Relaxed surfaces of RuAl4Ga2 (Cmcm)

Miller indices refer to the conventional cell with roughly a = 7.5 Å, b = 6.5 Å, c = 9.0 Å. A slab's termination, or an adsorbate's site, needn't be the most stable one. Unless it was free, the lattice is the bulk crystal's, which may come from another functional.

A (111) slab (16 Al, 8 Ga and 4 Ru atoms), relaxed in RPBE with the first 12 atoms held:
28
Lattice="5.0135 0 0 0.6742 10.4653 0 0 0 21.965" pbc="T T F"
Al 3.321 1.273 9.579
Ru 4.192 3.802 9.741
Ga 0.924 -0.001 9.96
Al 4.095 8.898 9.994
Al 5.358 6.171 10.2
Al 1.637 3.456 10.382
Al 2.028 8.041 11.583
Al 3.321 5.326 11.765
Ga 2.067 1.033 12.005
Al 4.584 2.599 11.971
Ru 4.487 7.695 12.224
Al 5.358 10.224 12.386
Ga 2.833 2.972 7.254
Al 2.724 10.291 7.335
Al 4.282 7.705 7.376
Al 0.383 4.992 7.687
Al 0.372 2.069 8.002
Ru 5.182 10.033 7.976
Ga 2.857 5.616 8.375
Ga 1.679 7.961 8.626
Ga 1.986 3.536 13.339
Ga 0.808 5.881 13.59
Ru 3.497 1.465 13.989
Al 3.293 9.429 13.963
Al 3.282 6.505 14.278
Al 0.941 1.207 14.63
Al 4.396 3.792 14.589
Ga 0.832 8.526 14.711

A (111) slab (16 Al, 8 Ga and 4 Ru atoms), relaxed in RPBE with the first 14 atoms held:
28
Lattice="5.0135 0 0 0.6742 10.4653 0 0 0 21.965" pbc="T T F"
Ga 2.833 2.972 6.004
Al 4.282 7.705 6.126
Al 2.724 10.291 6.085
Al 0.383 4.992 6.437
Ru 5.182 10.033 6.726
Al 0.372 2.069 6.752
Ga 2.857 5.616 7.125
Ga 1.679 7.961 7.376
Al 3.321 1.273 8.329
Ru 4.192 3.802 8.491
Ga 0.924 -0.001 8.71
Al 4.095 8.898 8.744
Al 5.358 6.171 8.95
Al 1.637 3.456 9.132
Al 3.249 5.364 10.354
Al 1.958 7.97 10.449
Ga 1.974 1.114 10.681
Al 4.516 2.59 10.678
Ru 4.434 7.632 11.011
Al 5.257 10.152 11.129
Ga 1.975 3.581 12.082
Ga 0.719 5.871 12.448
Ru 3.431 1.432 12.684
Al 3.182 9.408 12.687
Al 3.201 6.391 12.962
Al 0.888 1.202 13.307
Al 4.385 3.71 13.331
Ga 0.716 8.603 13.54

A (111) slab with Cl added as an adsorbate (32 Al, 1 Cl, 16 Ga and 8 Ru atoms), relaxed in RPBE with the first 28 atoms held:
57
Lattice="10.0269 0 0 0.6742 10.4653 0 0 0 21.965" pbc="T T F"
Ga 2.833 2.972 6.004
Ga 7.847 2.972 6.004
Al 4.282 7.705 6.126
Al 9.296 7.705 6.126
Al 2.724 10.291 6.085
Al 7.737 10.291 6.085
Al 0.383 4.992 6.437
Al 5.397 4.992 6.437
Ru 5.182 10.033 6.726
Ru 10.195 10.033 6.726
Al 0.372 2.069 6.752
Al 5.386 2.069 6.752
Ga 2.857 5.616 7.125
Ga 7.871 5.616 7.125
Ga 1.679 7.961 7.376
Ga 6.692 7.961 7.376
Al 3.321 1.273 8.329
Al 8.334 1.273 8.329
Ru 4.192 3.802 8.491
Ru 9.205 3.802 8.491
Ga 0.924 -0.001 8.71
Ga 5.937 -0.001 8.71
Al 4.095 8.898 8.744
Al 9.108 8.898 8.744
Al 5.358 6.171 8.95
Al 10.371 6.171 8.95
Al 1.637 3.456 9.132
Al 6.65 3.456 9.132
Al 3.184 5.418 10.257
Al 8.154 5.429 10.295
Al 1.977 8.025 10.317
Al 6.946 8.014 10.404
Ga 6.988 1.132 10.665
Al 4.457 2.619 10.698
Al 9.544 2.635 10.7
Ga 1.922 1.32 10.774
Ru 4.413 7.626 11.02
Ru 9.463 7.622 11.043
Al 5.24 10.189 11.077
Al 10.307 10.161 11.107
Ga 0.773 5.304 11.607
Ga 7.083 3.567 12.075
Ga 5.737 5.889 12.452
Al 8.254 9.438 12.622
Ru 3.478 1.404 12.738
Ru 8.466 1.408 12.657
Al 3.28 9.4 12.707
Al 3.101 6.176 12.889
Al 8.166 6.56 12.907
Ga 1.112 7.985 13.027
Al 0.867 0.963 13.348
Al 5.96 1.119 13.308
Al 4.624 3.629 13.295
Ga 5.818 8.568 13.407
Ga 2.098 3.523 13.524
Al 9.567 3.5 13.455
Cl 8.891 5.365 14.823

A (111) slab with OH added as an adsorbate (32 Al, 16 Ga, 1 H, 1 O and 8 Ru atoms), relaxed in RPBE with the first 28 atoms held:
58
Lattice="10.0269 0 0 0.6742 10.4653 0 0 0 21.965" pbc="T T F"
Ga 2.833 2.972 6.004
Ga 7.847 2.972 6.004
Al 4.282 7.705 6.126
Al 9.296 7.705 6.126
Al 2.724 10.291 6.085
Al 7.737 10.291 6.085
Al 0.383 4.992 6.437
Al 5.397 4.992 6.437
Ru 5.182 10.033 6.726
Ru 10.195 10.033 6.726
Al 0.372 2.069 6.752
Al 5.386 2.069 6.752
Ga 2.857 5.616 7.125
Ga 7.871 5.616 7.125
Ga 1.679 7.961 7.376
Ga 6.692 7.961 7.376
Al 3.321 1.273 8.329
Al 8.334 1.273 8.329
Ru 4.192 3.802 8.491
Ru 9.205 3.802 8.491
Ga 0.924 -0.001 8.71
Ga 5.937 -0.001 8.71
Al 4.095 8.898 8.744
Al 9.108 8.898 8.744
Al 5.358 6.171 8.95
Al 10.371 6.171 8.95
Al 1.637 3.456 9.132
Al 6.65 3.456 9.132
Al 3.128 5.433 10.271
Al 8.217 5.412 10.265
Al 6.99 8.02 10.324
Al 1.934 8.015 10.434
Ga 1.994 1.093 10.668
Al 9.468 2.621 10.701
Al 4.526 2.657 10.714
Ga 6.929 1.324 10.776
Ru 9.431 7.633 11.028
Ru 4.45 7.609 11.055
Al 5.302 10.156 11.131
Al 10.235 10.203 11.067
Ga 5.816 5.287 11.562
Ga 2.019 3.547 12.008
Ga 0.747 5.932 12.509
Al 3.249 9.425 12.649
Ru 3.448 1.425 12.666
Ru 8.482 1.412 12.748
Al 8.256 9.416 12.687
Al 8.122 6.192 12.888
Al 3.236 6.425 12.899
Ga 6.117 7.973 13.047
Al 0.942 1.13 13.302
Al 9.621 3.648 13.283
Al 5.868 1.007 13.36
Al 4.52 3.57 13.43
Ga 0.782 8.635 13.411
Ga 7.092 3.546 13.537
O 3.858 5.201 14.238
H 3.201 5.061 14.943

A (111) slab with OH added as an adsorbate (32 Al, 16 Ga, 1 H, 1 O and 8 Ru atoms), relaxed in RPBE with the first 28 atoms held:
58
Lattice="10.0269 0 0 0.6742 10.4653 0 0 0 21.965" pbc="T T F"
Ga 2.833 2.972 6.004
Ga 7.847 2.972 6.004
Al 4.282 7.705 6.126
Al 9.296 7.705 6.126
Al 2.724 10.291 6.085
Al 7.737 10.291 6.085
Al 0.383 4.992 6.437
Al 5.397 4.992 6.437
Ru 5.182 10.033 6.726
Ru 10.195 10.033 6.726
Al 0.372 2.069 6.752
Al 5.386 2.069 6.752
Ga 2.857 5.616 7.125
Ga 7.871 5.616 7.125
Ga 1.679 7.961 7.376
Ga 6.692 7.961 7.376
Al 3.321 1.273 8.329
Al 8.334 1.273 8.329
Ru 4.192 3.802 8.491
Ru 9.205 3.802 8.491
Ga 0.924 -0.001 8.71
Ga 5.937 -0.001 8.71
Al 4.095 8.898 8.744
Al 9.108 8.898 8.744
Al 5.358 6.171 8.95
Al 10.371 6.171 8.95
Al 1.637 3.456 9.132
Al 6.65 3.456 9.132
Al 3.201 5.421 10.304
Al 8.191 5.396 10.279
Al 6.972 7.977 10.345
Al 1.943 7.998 10.421
Ga 6.998 1.062 10.697
Ga 1.928 1.225 10.68
Al 9.513 2.627 10.693
Al 4.509 2.724 10.754
Ru 9.424 7.617 11.007
Al 5.171 10.241 11.047
Ru 4.43 7.658 11.066
Al 10.277 10.157 11.143
Ga 6.982 3.575 12.06
Ga 0.608 5.697 12.2
Ga 2.166 3.679 12.294
Ga 5.477 5.65 12.523
Al 3.17 9.48 12.637
Ru 8.44 1.447 12.689
Ru 3.417 1.475 12.68
Al 8.106 6.292 12.908
Al 3.034 6.445 12.925
Al 8.431 9.394 12.923
Ga 6.07 8.293 13.06
Al 5.881 1.107 13.255
Al 0.879 1.236 13.317
Al 9.324 3.708 13.404
Ga 0.855 8.312 13.438
Al 4.384 3.551 13.904
O 4.672 3.913 15.584
H 4.617 3.195 16.23

A (111) slab (32 Al, 16 Ga and 8 Ru atoms), relaxed in RPBE with the first 28 atoms held:
56
Lattice="10.0269 0 0 0.6742 10.4653 0 0 0 21.965" pbc="T T F"
Ga 2.833 2.972 6.004
Ga 7.847 2.972 6.004
Al 4.282 7.705 6.126
Al 9.296 7.705 6.126
Al 2.724 10.291 6.085
Al 7.737 10.291 6.085
Al 0.383 4.992 6.437
Al 5.397 4.992 6.437
Ru 5.182 10.033 6.726
Ru 10.195 10.033 6.726
Al 0.372 2.069 6.752
Al 5.386 2.069 6.752
Ga 2.857 5.616 7.125
Ga 7.871 5.616 7.125
Ga 1.679 7.961 7.376
Ga 6.692 7.961 7.376
Al 3.321 1.273 8.329
Al 8.334 1.273 8.329
Ru 4.192 3.802 8.491
Ru 9.205 3.802 8.491
Ga 0.924 -0.001 8.71
Ga 5.937 -0.001 8.71
Al 4.095 8.898 8.744
Al 9.108 8.898 8.744
Al 5.358 6.171 8.95
Al 10.371 6.171 8.95
Al 1.637 3.456 9.132
Al 6.65 3.456 9.132
Al 8.238 5.4 10.279
Al 3.115 5.451 10.253
Al 6.983 8.019 10.327
Al 1.935 8.005 10.472
Ga 1.971 1.167 10.668
Al 9.47 2.596 10.684
Al 4.524 2.69 10.738
Ga 6.922 1.308 10.767
Ru 4.448 7.615 11.033
Ru 9.428 7.627 11.013
Al 5.282 10.158 11.141
Al 10.238 10.183 11.071
Ga 5.823 5.309 11.592
Ga 2.075 3.631 12.159
Ga 0.848 6.053 12.575
Al 3.207 9.417 12.613
Ru 3.444 1.431 12.657
Ru 8.482 1.407 12.733
Al 8.219 9.407 12.678
Al 3.462 6.14 12.948
Al 8.173 6.193 12.89
Ga 6.093 7.922 13.055
Al 9.61 3.685 13.23
Al 5.857 1.068 13.342
Al 0.946 1.163 13.3
Ga 7.076 3.552 13.511
Al 4.464 3.66 13.488
Ga 0.726 8.769 13.506

A (101) slab (24 Al, 12 Ga and 6 Ru atoms), relaxed in RPBE with the first 14 atoms held:
42
Lattice="6.5962 0 0 0 11.911 0 0 0 22.3818" pbc="T T F"
Al 1.942 1.424 10.13
Al 1.356 7.38 10.13
Ga 5.727 5.456 10.327
Ga 4.167 11.412 10.327
Al 3.298 3.872 10.777
Al 0 9.827 10.777
Ru 6.372 0.554 11.191
Ru 3.522 6.51 11.191
Al 0 3.192 11.605
Al 3.298 9.148 11.605
Ga 4.167 1.608 12.055
Ga 5.727 7.563 12.055
Al 1.356 5.64 12.252
Al 1.942 11.595 12.252
Al 5.148 3.965 7.31
Al 4.746 9.92 7.31
Ga 1.099 1.684 7.449
Ga 2.199 7.639 7.449
Al 3.732 0.581 7.773
Al 6.162 6.536 7.773
Ga 1.019 4.308 8.139
Ga 2.279 10.263 8.139
Ru 3.14 2.956 8.408
Ru 0.158 8.912 8.408
Al 3.404 5.597 8.614
Al 6.49 11.553 8.614
Al 5.355 2.176 9.39
Al 4.54 8.132 9.39
Al 4.54 4.888 12.992
Al 5.355 10.843 12.992
Al 6.49 1.467 13.768
Al 3.404 7.422 13.768
Ru 0.158 4.108 13.974
Ru 3.14 10.063 13.974
Ga 2.279 2.756 14.243
Ga 1.019 8.712 14.243
Al 3.732 0.528 14.609
Al 6.162 6.483 14.609
Ga 2.199 5.38 14.933
Ga 1.099 11.336 14.933
Al 4.746 3.1 15.072
Al 5.148 9.055 15.072

A (101) slab with Cl added as an adsorbate (24 Al, 1 Cl, 12 Ga and 6 Ru atoms), relaxed in RPBE with the first 22 atoms held:
43
Lattice="6.5962 0 0 0 11.911 0 0 0 22.3818" pbc="T T F"
Al 5.148 3.965 6.06
Al 4.746 9.92 6.06
Ga 1.099 1.684 6.199
Ga 2.199 7.639 6.199
Al 3.732 0.581 6.523
Al 6.162 6.536 6.523
Ga 1.019 4.308 6.889
Ga 2.279 10.263 6.889
Ru 3.14 2.956 7.158
Ru 0.158 8.912 7.158
Al 3.404 5.597 7.364
Al 6.49 11.553 7.364
Al 5.355 2.176 8.14
Al 4.54 8.132 8.14
Al 1.942 1.424 8.88
Al 1.356 7.38 8.88
Ga 5.727 5.456 9.077
Ga 4.167 11.412 9.077
Al 3.298 3.872 9.527
Al 0 9.827 9.527
Ru 6.372 0.554 9.941
Ru 3.522 6.51 9.941
Al 0.125 3.112 10.434
Al 3.156 9.074 10.447
Ga 4.08 1.722 10.88
Al 1.314 5.59 10.933
Ga 5.821 7.696 10.904
Al 1.989 11.555 10.963
Al 5.284 10.923 11.708
Al 4.549 4.845 11.756
Al 6.398 1.498 12.613
Al 3.518 7.403 12.557
Ru 0.165 4.107 12.734
Ru 3.146 10.052 12.771
Ga 2.268 2.764 13.155
Al 3.672 0.561 13.358
Al 6.175 6.477 13.366
Ga 1.194 8.605 13.418
Ga 2.182 5.417 13.626
Ga 1.034 11.295 13.599
Al 5.225 9.138 13.801
Al 4.819 3.252 14.104
Cl 4.562 3.457 16.242

A (101) slab with Cl added as an adsorbate (24 Al, 1 Cl, 12 Ga and 6 Ru atoms), relaxed in RPBE with the first 22 atoms held:
43
Lattice="6.5962 0 0 0 11.911 0 0 0 22.3818" pbc="T T F"
Al 5.148 3.965 6.06
Al 4.746 9.92 6.06
Ga 1.099 1.684 6.199
Ga 2.199 7.639 6.199
Al 3.732 0.581 6.523
Al 6.162 6.536 6.523
Ga 1.019 4.308 6.889
Ga 2.279 10.263 6.889
Ru 3.14 2.956 7.158
Ru 0.158 8.912 7.158
Al 3.404 5.597 7.364
Al 6.49 11.553 7.364
Al 5.355 2.176 8.14
Al 4.54 8.132 8.14
Al 1.942 1.424 8.88
Al 1.356 7.38 8.88
Ga 5.727 5.456 9.077
Ga 4.167 11.412 9.077
Al 3.298 3.872 9.527
Al 0 9.827 9.527
Ru 6.372 0.554 9.941
Ru 3.522 6.51 9.941
Al 0.134 3.096 10.45
Al 3.181 9.137 10.366
Ga 4.054 1.742 10.898
Al 1.347 5.482 10.906
Ga 5.7 7.627 10.888
Al 1.955 11.58 10.959
Al 5.277 10.818 11.712
Al 4.693 5.091 11.781
Al 3.041 7.411 12.471
Al 6.335 1.42 12.554
Ga 0.776 8.98 12.593
Ru 3.073 10.06 12.735
Ru 0.191 4.045 12.782
Al 3.762 0.515 13.383
Al 0.039 6.458 13.377
Ga 2.032 2.502 13.549
Ga 2.46 5.086 13.572
Al 4.997 8.9 13.731
Ga 1.185 11.462 13.741
Al 4.656 3.217 13.772
Cl 5.81 7.602 15.493

A (101) slab with OH added as an adsorbate (24 Al, 12 Ga, 1 H, 1 O and 6 Ru atoms), relaxed in RPBE with the first 22 atoms held:
44
Lattice="6.5962 0 0 0 11.911 0 0 0 22.3818" pbc="T T F"
Al 5.148 3.965 6.06
Al 4.746 9.92 6.06
Ga 1.099 1.684 6.199
Ga 2.199 7.639 6.199
Al 3.732 0.581 6.523
Al 6.162 6.536 6.523
Ga 1.019 4.308 6.889
Ga 2.279 10.263 6.889
Ru 3.14 2.956 7.158
Ru 0.158 8.912 7.158
Al 3.404 5.597 7.364
Al 6.49 11.553 7.364
Al 5.355 2.176 8.14
Al 4.54 8.132 8.14
Al 1.942 1.424 8.88
Al 1.356 7.38 8.88
Ga 5.727 5.456 9.077
Ga 4.167 11.412 9.077
Al 3.298 3.872 9.527
Al 0 9.827 9.527
Ru 6.372 0.554 9.941
Ru 3.522 6.51 9.941
Al 3.203 9.144 10.362
Al 0.143 3.09 10.451
Ga 4.056 1.74 10.9
Al 1.358 5.463 10.904
Ga 5.707 7.615 10.901
Al 1.957 11.579 10.967
Al 5.275 10.818 11.709
Al 4.7 5.065 11.761
Al 2.975 7.406 12.439
Ga 0.759 9.009 12.544
Al 6.337 1.41 12.557
Ru 3.085 10.035 12.748
Ru 0.201 4.042 12.786
Al 3.775 0.506 13.383
Al 0.06 6.451 13.381
Ga 2.054 2.496 13.506
Ga 2.471 5.081 13.596
Al 5.012 8.85 13.71
Al 4.668 3.229 13.787
Ga 1.199 11.461 13.752
O 5.75 7.437 14.784
H 5.152 6.913 15.35

A (101) slab with OH added as an adsorbate (24 Al, 12 Ga, 1 H, 1 O and 6 Ru atoms), relaxed in RPBE with the first 22 atoms held:
44
Lattice="6.5962 0 0 0 11.911 0 0 0 22.3818" pbc="T T F"
Al 5.148 3.965 6.06
Al 4.746 9.92 6.06
Ga 1.099 1.684 6.199
Ga 2.199 7.639 6.199
Al 3.732 0.581 6.523
Al 6.162 6.536 6.523
Ga 1.019 4.308 6.889
Ga 2.279 10.263 6.889
Ru 3.14 2.956 7.158
Ru 0.158 8.912 7.158
Al 3.404 5.597 7.364
Al 6.49 11.553 7.364
Al 5.355 2.176 8.14
Al 4.54 8.132 8.14
Al 1.942 1.424 8.88
Al 1.356 7.38 8.88
Ga 5.727 5.456 9.077
Ga 4.167 11.412 9.077
Al 3.298 3.872 9.527
Al 0 9.827 9.527
Ru 6.372 0.554 9.941
Ru 3.522 6.51 9.941
Al 0.136 3.107 10.439
Al 3.154 9.074 10.444
Ga 4.082 1.73 10.889
Al 1.313 5.586 10.931
Ga 5.822 7.697 10.905
Al 1.989 11.552 10.957
Al 4.559 4.848 11.749
Al 5.285 10.927 11.71
Al 6.375 1.505 12.62
Al 3.517 7.403 12.554
Ru 0.165 4.107 12.743
Ru 3.146 10.051 12.769
Ga 2.248 2.745 13.204
Al 3.667 0.561 13.355
Al 6.189 6.477 13.362
Ga 1.197 8.608 13.424
Ga 2.207 5.395 13.61
Ga 1.034 11.301 13.587
Al 5.225 9.133 13.796
Al 4.816 3.297 14.139
O 4.537 3.393 15.859
H 5.27 3.662 16.431

A (101) slab (24 Al, 12 Ga and 6 Ru atoms), relaxed in RPBE with the first 22 atoms held:
42
Lattice="6.5962 0 0 0 11.911 0 0 0 22.3818" pbc="T T F"
Al 5.148 3.965 6.06
Al 4.746 9.92 6.06
Ga 1.099 1.684 6.199
Ga 2.199 7.639 6.199
Al 3.732 0.581 6.523
Al 6.162 6.536 6.523
Ga 1.019 4.308 6.889
Ga 2.279 10.263 6.889
Ru 3.14 2.956 7.158
Ru 0.158 8.912 7.158
Al 3.404 5.597 7.364
Al 6.49 11.553 7.364
Al 5.355 2.176 8.14
Al 4.54 8.132 8.14
Al 1.942 1.424 8.88
Al 1.356 7.38 8.88
Ga 5.727 5.456 9.077
Ga 4.167 11.412 9.077
Al 3.298 3.872 9.527
Al 0 9.827 9.527
Ru 6.372 0.554 9.941
Ru 3.522 6.51 9.941
Al 0.19 3.102 10.45
Al 3.108 9.06 10.448
Ga 4.072 1.761 10.921
Al 1.309 5.573 10.95
Ga 5.816 7.724 10.928
Al 1.985 11.528 10.951
Al 4.654 4.925 11.654
Al 5.242 10.877 11.654
Al 6.367 1.436 12.572
Al 3.519 7.388 12.566
Ru 0.156 4.087 12.786
Ru 3.139 10.044 12.785
Al 3.686 0.514 13.401
Ga 2.093 2.619 13.429
Al 6.198 6.468 13.407
Ga 1.197 8.573 13.409
Ga 2.283 5.303 13.588
Ga 1.006 11.255 13.587
Al 4.652 3.18 13.788
Al 5.235 9.127 13.782

A (100) slab (24 Al, 12 Ga and 6 Ru atoms), relaxed in RPBE with the first 14 atoms held:
42
Lattice="6.5962 0 0 0 9.211 0 0 0 24.7157" pbc="T T F"
Al 3.298 0 11.006
Al 1.356 2.303 10.986
Al 3.298 4.606 11.006
Al 5.24 6.908 10.986
Ga 5.727 0.94 12.358
Ru 3.522 2.303 12.358
Ga 5.727 3.665 12.358
Ga 0.869 5.546 12.358
Ru 3.074 6.908 12.358
Ga 0.869 8.271 12.358
Al 3.298 0 13.71
Al 1.356 2.303 13.73
Al 3.298 4.606 13.71
Al 5.24 6.908 13.73
Al 0 0 7.348
Al 4.829 2.303 7.274
Al 0 4.606 7.348
Al 1.768 6.908 7.274
Ga 2.528 0.978 8.178
Ga 2.528 3.628 8.178
Ga 4.068 5.583 8.178
Ga 4.068 8.233 8.178
Ru 0.365 2.303 8.667
Ru 6.231 6.908 8.667
Al 0 0 9.96
Al 4.698 2.303 9.99
Al 0 4.606 9.96
Al 1.898 6.908 9.99
Al 4.698 2.303 14.725
Al 1.898 6.908 14.725
Al 0 0 14.755
Al 0 4.606 14.755
Ru 0.365 2.303 16.048
Ru 6.231 6.908 16.048
Ga 2.528 0.978 16.538
Ga 2.528 3.628 16.538
Ga 4.068 5.583 16.538
Ga 4.068 8.233 16.538
Al 0 0 17.367
Al 4.829 2.303 17.441
Al 0 4.606 17.367
Al 1.768 6.908 17.441

A (100) slab (24 Al, 12 Ga and 6 Ru atoms), relaxed in RPBE with the first 24 atoms held:
42
Lattice="6.5962 0 0 0 9.211 0 0 0 24.7157" pbc="T T F"
Al 4.829 2.303 6.024
Al 1.768 6.908 6.024
Al 0 0 6.098
Al 0 4.606 6.098
Ga 2.528 0.978 6.928
Ga 2.528 3.628 6.928
Ga 4.068 5.583 6.928
Ga 4.068 8.233 6.928
Ru 0.365 2.303 7.417
Ru 6.231 6.908 7.417
Al 0 0 8.71
Al 4.698 2.303 8.74
Al 0 4.606 8.71
Al 1.898 6.908 8.74
Al 1.356 2.303 9.736
Al 5.24 6.908 9.736
Al 3.298 0 9.756
Al 3.298 4.606 9.756
Ga 5.727 0.94 11.108
Ru 3.522 2.303 11.108
Ga 5.727 3.665 11.108
Ga 0.869 5.546 11.108
Ru 3.074 6.908 11.108
Ga 0.869 8.271 11.108
Al 3.298 0 12.527
Al 1.453 2.303 12.544
Al 3.298 4.606 12.527
Al 5.143 6.908 12.544
Al 0 0 13.507
Al 4.719 2.303 13.476
Al 0 4.606 13.507
Al 1.877 6.908 13.476
Ru 0.371 2.303 14.814
Ru 6.225 6.908 14.814
Ga 2.531 0.978 15.326
Ga 2.531 3.627 15.326
Ga 4.065 5.584 15.326
Ga 4.065 8.233 15.326
Al 0 0 16.124
Al 0 4.606 16.124
Al 4.826 2.303 16.196
Al 1.77 6.908 16.196

A (100) slab with Cl added as an adsorbate (24 Al, 1 Cl, 12 Ga and 6 Ru atoms), relaxed in RPBE with the first 24 atoms held:
43
Lattice="6.5962 0 0 0 9.211 0 0 0 24.7157" pbc="T T F"
Al 4.829 2.303 6.024
Al 1.768 6.908 6.024
Al 0 0 6.098
Al 0 4.606 6.098
Ga 2.528 0.978 6.928
Ga 2.528 3.628 6.928
Ga 4.068 5.583 6.928
Ga 4.068 8.233 6.928
Ru 0.365 2.303 7.417
Ru 6.231 6.908 7.417
Al 0 0 8.71
Al 4.698 2.303 8.74
Al 0 4.606 8.71
Al 1.898 6.908 8.74
Al 1.356 2.303 9.736
Al 5.24 6.908 9.736
Al 3.298 0 9.756
Al 3.298 4.606 9.756
Ga 5.727 0.94 11.108
Ru 3.522 2.303 11.108
Ga 5.727 3.665 11.108
Ga 0.869 5.546 11.108
Ru 3.074 6.908 11.108
Ga 0.869 8.271 11.108
Al 3.068 0.059 12.508
Al 3.532 4.67 12.477
Al 1.462 2.48 12.576
Al 5.126 7.13 12.585
Al 4.728 2.137 13.484
Al 6.249 4.709 13.518
Al 1.875 6.748 13.47
Al 0.337 0.097 13.634
Ru 0.357 2.461 14.866
Ga 2.588 3.868 14.858
Ru 6.256 7.065 14.86
Ga 4.026 8.43 14.938
Ga 2.543 1.274 15.816
Ga 4.142 5.82 15.912
Al 0.224 4.817 16.043
Al 4.776 2.798 16.097
Al 1.856 7.195 16.119
Al 6.433 0.213 16.259
Cl 6.218 0.196 18.421

A (100) slab (24 Al, 12 Ga and 6 Ru atoms), relaxed in RPBE with the first 24 atoms held:
42
Lattice="6.5962 0 0 0 9.211 0 0 0 24.7157" pbc="T T F"
Al 4.829 2.303 6.024
Al 1.768 6.908 6.024
Al 0 0 6.098
Al 0 4.606 6.098
Ga 2.528 0.978 6.928
Ga 2.528 3.628 6.928
Ga 4.068 5.583 6.928
Ga 4.068 8.233 6.928
Ru 0.365 2.303 7.417
Ru 6.231 6.908 7.417
Al 0 0 8.71
Al 4.698 2.303 8.74
Al 0 4.606 8.71
Al 1.898 6.908 8.74
Al 1.356 2.303 9.736
Al 5.24 6.908 9.736
Al 3.298 0 9.756
Al 3.298 4.606 9.756
Ga 5.727 0.94 11.108
Ru 3.522 2.303 11.108
Ga 5.727 3.665 11.108
Ga 0.869 5.546 11.108
Ru 3.074 6.908 11.108
Ga 0.869 8.271 11.108
Al 3.067 0.076 12.488
Al 3.531 4.681 12.487
Al 1.466 2.526 12.574
Al 5.135 7.127 12.573
Al 0.341 0.12 13.526
Al 4.714 2.165 13.505
Al 6.252 4.723 13.528
Al 1.879 6.769 13.506
Ru 0.366 2.483 14.86
Ga 2.614 3.837 14.887
Ru 6.232 7.091 14.864
Ga 3.977 8.426 14.883
Ga 2.51 1.236 15.871
Ga 4.092 5.843 15.911
Al 6.391 0.234 16.054
Al 0.195 4.836 16.058
Al 4.777 2.7 16.166
Al 1.822 7.302 16.167

A (100) slab with OH added as an adsorbate (24 Al, 12 Ga, 1 H, 1 O and 6 Ru atoms), relaxed in RPBE with the first 24 atoms held:
44
Lattice="6.5962 0 0 0 9.211 0 0 0 24.7157" pbc="T T F"
Al 4.829 2.303 6.024
Al 1.768 6.908 6.024
Al 0 0 6.098
Al 0 4.606 6.098
Ga 2.528 0.978 6.928
Ga 2.528 3.628 6.928
Ga 4.068 5.583 6.928
Ga 4.068 8.233 6.928
Ru 0.365 2.303 7.417
Ru 6.231 6.908 7.417
Al 0 0 8.71
Al 4.698 2.303 8.74
Al 0 4.606 8.71
Al 1.898 6.908 8.74
Al 1.356 2.303 9.736
Al 5.24 6.908 9.736
Al 3.298 0 9.756
Al 3.298 4.606 9.756
Ga 5.727 0.94 11.108
Ru 3.522 2.303 11.108
Ga 5.727 3.665 11.108
Ga 0.869 5.546 11.108
Ru 3.074 6.908 11.108
Ga 0.869 8.271 11.108
Al 3.143 0.003 12.474
Al 3.46 4.626 12.488
Al 1.462 2.489 12.588
Al 5.127 7.097 12.573
Al 4.752 2.22 13.489
Al 6.365 4.636 13.498
Al 1.888 6.786 13.529
Al 0.244 0.016 13.584
Ru 6.245 6.938 14.824
Ga 2.626 1.014 14.918
Ru 0.37 2.356 14.877
Ga 3.991 5.55 15.003
Ga 4.063 8.124 15.772
Ga 2.57 3.507 15.932
Al 0.254 4.75 16.022
Al 6.426 0.095 16.18
Al 4.828 2.32 16.21
Al 1.672 7.177 16.333
O 0.936 8.556 17.526
H 1.567 9.149 17.974

A (100) slab with OH added as an adsorbate (24 Al, 12 Ga, 1 H, 1 O and 6 Ru atoms), relaxed in RPBE with the first 24 atoms held:
44
Lattice="6.5962 0 0 0 9.211 0 0 0 24.7157" pbc="T T F"
Al 4.829 2.303 6.024
Al 1.768 6.908 6.024
Al 0 0 6.098
Al 0 4.606 6.098
Ga 2.528 0.978 6.928
Ga 2.528 3.628 6.928
Ga 4.068 5.583 6.928
Ga 4.068 8.233 6.928
Ru 0.365 2.303 7.417
Ru 6.231 6.908 7.417
Al 0 0 8.71
Al 4.698 2.303 8.74
Al 0 4.606 8.71
Al 1.898 6.908 8.74
Al 1.356 2.303 9.736
Al 5.24 6.908 9.736
Al 3.298 0 9.756
Al 3.298 4.606 9.756
Ga 5.727 0.94 11.108
Ru 3.522 2.303 11.108
Ga 5.727 3.665 11.108
Ga 0.869 5.546 11.108
Ru 3.074 6.908 11.108
Ga 0.869 8.271 11.108
Al 3.067 0.073 12.491
Al 3.524 4.695 12.486
Al 5.148 7.186 12.549
Al 1.467 2.521 12.569
Al 0.383 0.125 13.533
Al 4.71 2.213 13.494
Al 6.29 4.744 13.47
Al 1.888 6.779 13.574
Ru 0.337 2.514 14.853
Ga 2.625 3.722 14.932
Ru 6.263 7.098 14.866
Ga 3.942 8.478 14.899
Ga 4.101 5.761 15.401
Al 6.249 0.269 16.026
Ga 2.396 1.182 16.001
Al 0.193 4.844 15.996
Al 4.737 2.59 16.184
Al 1.704 7.556 16.299
O 2.075 6.945 17.902
H 2.905 7.159 18.351
